Relaxed structures: Im-3m Na(110) on C2/m TaAs2(20-1)

11 cells of Na(110) on 6 of TaAs2(20-1), with [1-12] along [010]; the film is strained by +2.4% and −0.3% in the plane and −0.6% along its normal. The learned potential PET-MAD placed the film on the substrate, for up to three pairs of terminations. DFT then relaxed up to 6 Å on each side of the interface, with the rest of the substrate held and the rest of the film rigid, and the same atoms of each slab alone.

The interface (As72Na44Ta36), relaxed in r2SCAN+rVV10:
152
Lattice="-10.2184 0 0 -3.4061 -13.6029 0 0 0 38.4" pbc="T T F"
As -10.217 -7.466 7.649
As -6.811 -7.466 7.649
As -3.405 -7.466 7.649
As -8.514 -0.664 7.649
As -5.108 -0.664 7.649
As -1.702 -0.664 7.649
As -10.217 -11.226 7.853
As -6.811 -11.226 7.853
As -3.405 -11.226 7.853
As -8.514 -4.424 7.853
As -5.108 -4.424 7.853
As -1.702 -4.424 7.853
Ta -11.924 -9.343 8.535
Ta -8.518 -9.343 8.535
Ta -5.112 -9.343 8.535
Ta -10.221 -2.541 8.535
Ta -6.815 -2.541 8.535
Ta -3.409 -2.541 8.535
Ta -10.219 -13.333 9.568
Ta -6.813 -13.333 9.568
Ta -3.407 -13.333 9.568
Ta -8.516 -6.531 9.568
Ta -5.11 -6.531 9.568
Ta -1.704 -6.531 9.568
As -11.924 -11.394 10.171
As -8.517 -11.394 10.171
As -5.111 -11.394 10.171
As -10.221 -4.592 10.171
As -6.814 -4.592 10.171
As -3.408 -4.592 10.171
As -10.217 -8.493 10.432
As -6.811 -8.493 10.432
As -3.405 -8.493 10.432
As -8.514 -1.692 10.432
As -5.108 -1.692 10.432
As -1.702 -1.692 10.432
As -10.218 -13.6 12.294
As -6.812 -13.6 12.294
As -3.406 -13.6 12.294
As -8.515 -6.798 12.294
As -5.109 -6.798 12.294
As -1.703 -6.798 12.294
As -11.921 -10.709 12.514
As -8.515 -10.709 12.514
As -5.109 -10.709 12.514
As -10.218 -3.907 12.514
As -6.812 -3.907 12.514
As -3.406 -3.907 12.514
Ta -10.218 -8.758 13.114
Ta -6.812 -8.758 13.114
Ta -3.406 -8.758 13.114
Ta -8.515 -1.956 13.114
Ta -5.109 -1.956 13.114
Ta -1.703 -1.956 13.114
Ta -11.921 -12.76 14.216
Ta -8.515 -12.76 14.216
Ta -5.109 -12.76 14.216
Ta -10.218 -5.959 14.216
Ta -6.812 -5.959 14.216
Ta -3.406 -5.959 14.216
As -10.218 -10.809 14.817
As -6.812 -10.809 14.817
As -3.406 -10.809 14.817
As -8.515 -4.008 14.817
As -5.109 -4.008 14.817
As -1.703 -4.008 14.817
As -11.922 -7.911 15.045
As -8.516 -7.911 15.048
As -5.11 -7.911 15.048
As -10.22 -1.105 15.049
As -6.813 -1.105 15.05
As -3.407 -1.104 15.052
As -11.92 -13.049 16.901
As -8.516 -13.047 16.907
As -5.109 -13.047 16.907
As -10.214 -6.259 16.887
As -6.809 -6.261 16.889
As -3.406 -6.261 16.888
As -8.518 -3.316 17.146
As -10.224 -10.127 17.153
As -6.816 -10.129 17.153
As -3.406 -10.128 17.152
As -5.115 -3.318 17.152
As -1.707 -3.318 17.15
Ta -11.919 -8.207 17.784
Ta -8.513 -8.21 17.797
Ta -5.108 -8.213 17.799
Ta -10.215 -1.398 17.79
Ta -6.816 -1.398 17.795
Ta -3.407 -1.397 17.801
Ta -8.511 -5.393 18.749
Ta -10.229 -12.184 18.787
Ta -6.812 -12.183 18.795
Ta -3.398 -12.184 18.787
Ta -5.106 -5.395 18.754
Ta -1.702 -5.396 18.752
As -11.917 -10.361 19.616
As -8.512 -10.358 19.649
As -10.221 -3.579 19.585
As -6.817 -3.574 19.599
As -3.409 -3.589 19.608
As -5.103 -10.37 19.664
As -10.224 -7.227 19.706
As -6.816 -7.222 19.713
As -3.409 -7.244 19.704
As -1.702 -0.457 19.717
As -8.521 -0.433 19.718
As -5.111 -0.445 19.724
Na -10.249 -9.192 21.737
Na -10.188 -1.752 21.75
Na -3.358 -9.228 21.76
Na -6.787 -9.141 21.786
Na -3.418 -1.771 21.788
Na -6.84 -1.688 21.76
Na -9.729 -5.352 21.932
Na -4.905 -12.255 21.973
Na -8.649 -12.171 21.962
Na -2.93 -5.453 21.955
Na -6.325 -5.313 21.951
Na -11.817 -12.275 24.486
Na -4.871 -7.26 24.914
Na -4.874 -3.624 24.95
Na -8.425 -9.955 25.034
Na -11.733 -8.403 25.008
Na -8.294 -6.316 25.045
Na -8.332 -2.582 24.989
Na -1.511 -0.994 25.039
Na -4.991 -10.863 25.11
Na -1.424 -4.676 25.067
Na -4.957 -0.014 25.086
Na -13.425 -13.524 27.865
Na -6.613 -12.288 27.865
Na -10.019 -11.051 27.865
Na -3.207 -9.814 27.865
Na -6.613 -8.578 27.865
Na -10.019 -7.341 27.865
Na -3.207 -6.104 27.865
Na -6.613 -4.868 27.865
Na -10.019 -3.631 27.865
Na -3.207 -2.394 27.865
Na -6.613 -1.158 27.865
Na -8.316 -13.52 30.803
Na -11.722 -12.284 30.803
Na -4.91 -11.047 30.803
Na -8.316 -9.81 30.803
Na -11.722 -8.574 30.803
Na -4.91 -7.337 30.803
Na -8.316 -6.1 30.803
Na -1.504 -4.864 30.803
Na -4.91 -3.627 30.803
Na -8.316 -2.39 30.803
Na -1.504 -1.154 30.803

The strained slab of Im-3m Na(110) alone (Na44), relaxed in r2SCAN+rVV10:
44
Lattice="-10.2184 0 0 -3.4061 -13.6029 0 0 0 22.4" pbc="T T F"
Na -13.434 -13.527 6.828
Na -6.626 -12.294 6.819
Na -10.026 -11.05 6.819
Na -3.214 -9.813 6.832
Na -6.614 -8.582 6.812
Na -10.027 -7.339 6.831
Na -3.22 -6.103 6.817
Na -6.619 -4.868 6.812
Na -10.024 -3.633 6.819
Na -3.213 -2.401 6.828
Na -6.62 -1.155 6.813
Na -8.32 -13.536 9.711
Na -11.723 -12.282 9.714
Na -4.917 -11.061 9.711
Na -8.317 -9.817 9.71
Na -11.725 -8.571 9.72
Na -4.915 -7.347 9.706
Na -8.319 -6.103 9.71
Na -1.516 -4.867 9.708
Na -4.93 -3.637 9.711
Na -8.325 -2.386 9.707
Na -1.512 -1.163 9.717
Na -13.425 -13.531 12.65
Na -6.612 -12.294 12.65
Na -10.019 -11.057 12.65
Na -3.206 -9.821 12.65
Na -6.612 -8.584 12.65
Na -10.019 -7.348 12.65
Na -3.206 -6.111 12.65
Na -6.612 -4.874 12.65
Na -10.019 -3.638 12.65
Na -3.206 -2.401 12.65
Na -6.612 -1.164 12.65
Na -8.315 -13.527 15.588
Na -11.722 -12.29 15.588
Na -4.909 -11.053 15.588
Na -8.315 -9.817 15.588
Na -11.722 -8.58 15.588
Na -4.909 -7.343 15.588
Na -8.315 -6.107 15.588
Na -1.503 -4.87 15.588
Na -4.909 -3.633 15.588
Na -8.315 -2.397 15.588
Na -1.503 -1.16 15.588
